Relaxed crystal structures

Si53Se (F-43m), relaxed in r2SCAN:
{"group": "F-43m", "cell": {"a": 16.352}, "sites": [["Se", "4a", 0, 0, 0], ["Si", "16e", 0.0895, 0.0895, 0.0895], ["Si", "48h", 0.1674, 0.1674, -0.0008], ["Si", "24f", 0.3335, 0, 0], ["Si", "16e", 0.3335, 0.3335, 0.3335], ["Si", "16e", 0.6667, 0.6667, 0.6667], ["Si", "4d", 0.75, 0.75, 0.75], ["Si", "48h", 0.9166, 0.9166, 0.7497], ["Si", "24g", 0.0836, 0.25, 0.25], ["Si", "16e", 0.4167, 0.4167, 0.4167]]}

Si51Se (R3), relaxed in r2SCAN:
{"group": "R3", "cell": {"a": 13.896, "c": 18.891}, "sites": [["Se", "3a", 0, 0, 0.0002], ["Si", "3a", 0, 0, 0.1358], ["Si", "3a", 0, 0, 0.5], ["Si", "3a", 0, 0, 0.6249], ["Si", "9b", 0.2329, 0.9244, 0.0009], ["Si", "9b", 0.7686, 0.0778, 0.0001], ["Si", "9b", 0.4622, 0.8462, 0.0002], ["Si", "9b", 0.5383, 0.154, -0.0004], ["Si", "9b", 0.2309, 0.923, 0.1255], ["Si", "9b", 0.7691, 0.0768, 0.1249], ["Si", "9b", 0.4615, 0.846, 0.125], ["Si", "9b", 0.5381, 0.1535, 0.1244], ["Si", "9b", 0.2305, 0.9229, 0.5], ["Si", "9b", 0.769, 0.0765, 0.5001], ["Si", "9b", 0.4612, 0.8458, 0.4984], ["Si", "9b", 0.5369, 0.1516, 0.5011], ["Si", "9b", 0.2303, 0.9228, 0.6249], ["Si", "9b", 0.7695, 0.0773, 0.6249], ["Si", "9b", 0.4713, 0.8603, 0.6214], ["Si", "9b", 0.5381, 0.1539, 0.6257]]}

SnSi37 (R3), relaxed in r2SCAN:
{"group": "R3", "cell": {"a": 16.865, "c": 9.477}, "sites": [["Sn", "3a", 0, 0, 0.0005], ["Si", "3a", 0, 0, 0.2688], ["Si", "9b", 0.1595, 0.8932, -0.0002], ["Si", "9b", 0.3167, 0.7908, 0.0044], ["Si", "9b", 0.6315, 0.5797, 0.0022], ["Si", "9b", 0.8405, 0.1064, 0], ["Si", "9b", 0.6834, 0.209, -0.0031], ["Si", "9b", 0.3687, 0.4208, -0.0024], ["Si", "9b", 0.158, 0.8945, 0.2498], ["Si", "9b", 0.3165, 0.7911, 0.2532], ["Si", "9b", 0.6317, 0.5792, 0.2512], ["Si", "9b", 0.8434, 0.1043, 0.2501], ["Si", "9b", 0.6854, 0.2015, 0.2442], ["Si", "9b", 0.3678, 0.4212, 0.2463]]}

FeSi53 (F-43m), relaxed in r2SCAN:
{"group": "F-43m", "cell": {"a": 16.335}, "sites": [["Fe", "4a", 0, 0, 0], ["Si", "16e", 0.0838, 0.0838, 0.0838], ["Si", "48h", 0.1665, 0.1665, -0.0001], ["Si", "24f", 0.3333, 0, 0], ["Si", "16e", 0.3334, 0.3334, 0.3334], ["Si", "16e", 0.6666, 0.6666, 0.6666], ["Si", "4d", 0.75, 0.75, 0.75], ["Si", "48h", 0.9167, 0.9167, 0.75], ["Si", "24g", 0.0834, 0.25, 0.25], ["Si", "16e", 0.4167, 0.4167, 0.4167]]}

RuSi53 (F-43m), relaxed in r2SCAN:
{"group": "F-43m", "cell": {"a": 16.32}, "sites": [["Ru", "4a", 0, 0, 0], ["Si", "16e", 0.082, 0.082, 0.082], ["Si", "48h", 0.1664, 0.1664, -0.0005], ["Si", "24f", 0.3333, 0, 0], ["Si", "16e", 0.3334, 0.3334, 0.3334], ["Si", "16e", 0.6667, 0.6667, 0.6667], ["Si", "4d", 0.75, 0.75, 0.75], ["Si", "48h", 0.9166, 0.9166, 0.7499], ["Si", "24g", 0.0835, 0.25, 0.25], ["Si", "16e", 0.4167, 0.4167, 0.4167]]}

PtSi53 (F-43m), relaxed in r2SCAN:
{"group": "F-43m", "cell": {"a": 16.325}, "sites": [["Pt", "4a", 0, 0, 0], ["Si", "4c", 0.25, 0.25, 0.25], ["Si", "16e", 0.3334, 0.3334, 0.3334], ["Si", "16e", 0.5833, 0.5833, 0.5833], ["Si", "16e", 0.6666, 0.6666, 0.6666], ["Si", "16e", 0.9172, 0.9172, 0.9172], ["Si", "24f", 0.3333, 0, 0], ["Si", "24g", 0.5836, 0.25, 0.25], ["Si", "48h", 0.0833, 0.0833, 0.2499], ["Si", "48h", 0.1663, 0.1663, 0.0002]]}

PtSi53 (R3m), relaxed in r2SCAN:
{"group": "R3m", "cell": {"a": 11.556, "c": 28.218}, "sites": [["Pt", "3a", 0, 0, -0.002], ["Si", "3a", 0, 0, 0.3332], ["Si", "3a", 0, 0, 0.6667], ["Si", "18c", 0.3336, -0.0001, 0.0001], ["Si", "9b", 0.1107, 0.8893, 0.1102], ["Si", "9b", 0.4444, 0.5556, 0.1112], ["Si", "9b", 0.7777, 0.2223, 0.1114], ["Si", "9b", 0.2223, 0.7777, 0.8887], ["Si", "9b", 0.5555, 0.4445, 0.8888], ["Si", "9b", 0.8892, 0.1108, 0.8897], ["Si", "3a", 0, 0, 0.0809], ["Si", "3a", 0, 0, 0.4167], ["Si", "3a", 0, 0, 0.7502], ["Si", "18c", 0.3337, 0.0002, 0.0834], ["Si", "9b", 0.1108, 0.8892, 0.1941], ["Si", "9b", 0.4444, 0.5556, 0.1947], ["Si", "9b", 0.7776, 0.2224, 0.1949], ["Si", "9b", 0.2221, 0.7779, 0.9722], ["Si", "9b", 0.5557, 0.4443, 0.9722], ["Si", "9b", 0.8884, 0.1116, 0.9735]]}

RuSi37 (R3), relaxed in r2SCAN:
{"group": "R3", "cell": {"a": 16.759, "c": 9.419}, "sites": [["Ru", "3a", 0, 0, -0.0002], ["Si", "3a", 0, 0, 0.2454], ["Si", "9b", 0.1578, 0.8954, 0.0003], ["Si", "9b", 0.3157, 0.7896, -0.0012], ["Si", "9b", 0.6315, 0.5788, -0.0006], ["Si", "9b", 0.8427, 0.1055, 0.0003], ["Si", "9b", 0.6843, 0.2112, 0], ["Si", "9b", 0.3683, 0.421, 0.0003], ["Si", "9b", 0.1578, 0.8947, 0.25], ["Si", "9b", 0.3157, 0.7893, 0.2492], ["Si", "9b", 0.6316, 0.5791, 0.2496], ["Si", "9b", 0.8418, 0.1055, 0.2499], ["Si", "9b", 0.6838, 0.2127, 0.2512], ["Si", "9b", 0.3684, 0.421, 0.2505]]}

RuSi51 (R3), relaxed in r2SCAN:
{"group": "R3", "cell": {"a": 13.868, "c": 18.844}, "sites": [["Ru", "3a", 0, 0, 0.0004], ["Si", "3a", 0, 0, 0.1231], ["Si", "3a", 0, 0, 0.5], ["Si", "3a", 0, 0, 0.6251], ["Si", "9b", 0.2305, 0.9235, 0.0002], ["Si", "9b", 0.7702, 0.0775, 0.0004], ["Si", "9b", 0.4616, 0.8463, -0.0001], ["Si", "9b", 0.5387, 0.1538, 0], ["Si", "9b", 0.2308, 0.9229, 0.1251], ["Si", "9b", 0.7691, 0.0773, 0.1254], ["Si", "9b", 0.4615, 0.8462, 0.125], ["Si", "9b", 0.5383, 0.1538, 0.125], ["Si", "9b", 0.2308, 0.9231, 0.5], ["Si", "9b", 0.769, 0.0767, 0.5], ["Si", "9b", 0.461, 0.8452, 0.5003], ["Si", "9b", 0.5383, 0.1536, 0.4995], ["Si", "9b", 0.2309, 0.9235, 0.625], ["Si", "9b", 0.7687, 0.0764, 0.625], ["Si", "9b", 0.4593, 0.8428, 0.6259], ["Si", "9b", 0.5385, 0.1538, 0.6248]]}

PtSi39 (I-4), relaxed in r2SCAN:
{"group": "I-4", "cell": {"a": 12.06, "c": 11.058}, "sites": [["Pt", "2a", 0, 0, 0], ["Si", "2b", 0, 0, 0.5], ["Si", "2c", 0, 0.5, 0.25], ["Si", "2d", 0, 0.5, 0.75], ["Si", "8g", 0.2888, 0.0963, 0.0013], ["Si", "8g", 0.4021, 0.8041, 0.0011], ["Si", "8g", 0.2005, 0.8982, 0.2559], ["Si", "8g", 0.1012, 0.202, 0.2562], ["Si", "8g", 0.1408, 0.0469, 0.1366], ["Si", "8g", 0.4442, 0.1462, 0.1229], ["Si", "8g", 0.7507, 0.2456, 0.1228], ["Si", "8g", 0.0491, 0.3478, 0.1263], ["Si", "8g", 0.3475, 0.4502, 0.1211]]}

PdSi39 (I-4), relaxed in r2SCAN:
{"group": "I-4", "cell": {"a": 12.05, "c": 11.072}, "sites": [["Pd", "2a", 0, 0, 0], ["Si", "2b", 0, 0, 0.5], ["Si", "2c", 0, 0.5, 0.25], ["Si", "2d", 0, 0.5, 0.75], ["Si", "8g", 0.2876, 0.0959, 0.0015], ["Si", "8g", 0.4024, 0.8046, 0.0013], ["Si", "8g", 0.2006, 0.8979, 0.2564], ["Si", "8g", 0.1013, 0.2023, 0.2568], ["Si", "8g", 0.1408, 0.0469, 0.1383], ["Si", "8g", 0.4435, 0.1458, 0.1227], ["Si", "8g", 0.7508, 0.2452, 0.1226], ["Si", "8g", 0.0489, 0.3476, 0.1264], ["Si", "8g", 0.3471, 0.4501, 0.1207]]}

PtSi51 (P1), relaxed in r2SCAN:
{"group": "P1", "cell": {"a": 10.166, "b": 10.175, "c": 10.185, "alpha": 85.26, "beta": 86.55, "gamma": 86.54}, "sites": [["Pt", "1a", -0.0091, -0.0119, 0.0056], ["Si", "1a", 0.3365, 0.1122, 0.0376], ["Si", "1a", 0.6806, 0.2369, 0.0813], ["Si", "1a", 0.0335, 0.3463, 0.1164], ["Si", "1a", 0.3795, 0.4634, 0.154], ["Si", "1a", 0.7291, 0.5793, 0.1926], ["Si", "1a", 0.074, 0.7001, 0.2228], ["Si", "1a", 0.4219, 0.8081, 0.2692], ["Si", "1a", 0.7656, 0.9249, 0.3128], ["Si", "1a", 0.1114, 0.0379, 0.3455], ["Si", "1a", 0.4589, 0.1538, 0.3852], ["Si", "1a", 0.8061, 0.2689, 0.4251], ["Si", "1a", 0.1519, 0.3857, 0.4603], ["Si", "1a", 0.4996, 0.4999, 0.5], ["Si", "1a", 0.8475, 0.6129, 0.5368], ["Si", "1a", 0.1927, 0.7298, 0.5748], ["Si", "1a", 0.5409, 0.8452, 0.6166], ["Si", "1a", 0.886, 0.9582, 0.6577], ["Si", "1a", 0.2325, 0.0735, 0.6903], ["Si", "1a", 0.5771, 0.1919, 0.7321], ["Si", "1a", 0.9265, 0.2974, 0.7745], ["Si", "1a", 0.2699, 0.4212, 0.8073], ["Si", "1a", 0.6216, 0.537, 0.8457], ["Si", "1a", 0.9646, 0.651, 0.8824], ["Si", "1a", 0.3188, 0.7635, 0.919], ["Si", "1a", 0.6604, 0.8893, 0.9654], ["Si", "1a", 0.1113, 0.1231, 0.1228], ["Si", "1a", 0.4596, 0.242, 0.1646], ["Si", "1a", 0.8129, 0.3584, 0.2039], ["Si", "1a", 0.1585, 0.4761, 0.2383], ["Si", "1a", 0.5079, 0.5873, 0.2785], ["Si", "1a", 0.8552, 0.7051, 0.3155], ["Si", "1a", 0.2006, 0.8183, 0.3533], ["Si", "1a", 0.5455, 0.9332, 0.3964], ["Si", "1a", 0.8931, 0.0487, 0.4367], ["Si", "1a", 0.2382, 0.1647, 0.469], ["Si", "1a", 0.5852, 0.2789, 0.5104], ["Si", "1a", 0.9331, 0.3906, 0.5515], ["Si", "1a", 0.2788, 0.5091, 0.5859], ["Si", "1a", 0.6272, 0.6245, 0.6241], ["Si", "1a", 0.9721, 0.738, 0.6616], ["Si", "1a", 0.3206, 0.8537, 0.6993], ["Si", "1a", 0.6652, 0.9716, 0.7428], ["Si", "1a", 0.0174, 0.0743, 0.7865], ["Si", "1a", 0.3555, 0.2002, 0.8166], ["Si", "1a", 0.7048, 0.3153, 0.8574], ["Si", "1a", 0.049, 0.4296, 0.8943], ["Si", "1a", 0.4008, 0.5433, 0.9305], ["Si", "1a", 0.7441, 0.6664, 0.9713], ["Si", "1a", 0.099, 0.7796, 0.9945], ["Si", "1a", 0.4355, 0.8952, 0.0478], ["Si", "1a", 0.7766, 0.0247, 0.0967]]}

PtSi39 (I-4), no spin, relaxed in r2SCAN:
{"group": "I-4", "cell": {"a": 12.059, "c": 11.06}, "sites": [["Pt", "2a", 0, 0, 0], ["Si", "2b", 0, 0, 0.5], ["Si", "2c", 0, 0.5, 0.25], ["Si", "2d", 0, 0.5, 0.75], ["Si", "8g", 0.0469, 0.1408, 0.1366], ["Si", "8g", 0.0491, 0.6522, 0.8736], ["Si", "8g", 0.0498, 0.1525, 0.6211], ["Si", "8g", 0.0559, 0.6461, 0.3772], ["Si", "8g", 0.0963, 0.2887, 0.0012], ["Si", "8g", 0.0978, 0.3042, 0.4989], ["Si", "8g", 0.1012, 0.798, 0.7437], ["Si", "8g", 0.1018, 0.7995, 0.256], ["Si", "8g", 0.2455, 0.7507, 0.1228]]}

PtSi39 (I-4), relaxed in r2SCANh:
{"group": "I-4", "cell": {"a": 12.037, "c": 11.046}, "sites": [["Pt", "2a", 0, 0, 0], ["Si", "2b", 0, 0, 0.5], ["Si", "2c", 0, 0.5, 0.25], ["Si", "2d", 0, 0.5, 0.75], ["Si", "8g", 0.2881, 0.0962, 0.0012], ["Si", "8g", 0.4023, 0.8045, 0.0012], ["Si", "8g", 0.2005, 0.898, 0.2564], ["Si", "8g", 0.1012, 0.2022, 0.2566], ["Si", "8g", 0.1403, 0.0467, 0.1374], ["Si", "8g", 0.4437, 0.1459, 0.1227], ["Si", "8g", 0.7506, 0.2453, 0.1228], ["Si", "8g", 0.049, 0.3477, 0.1264], ["Si", "8g", 0.3473, 0.4501, 0.1209]]}
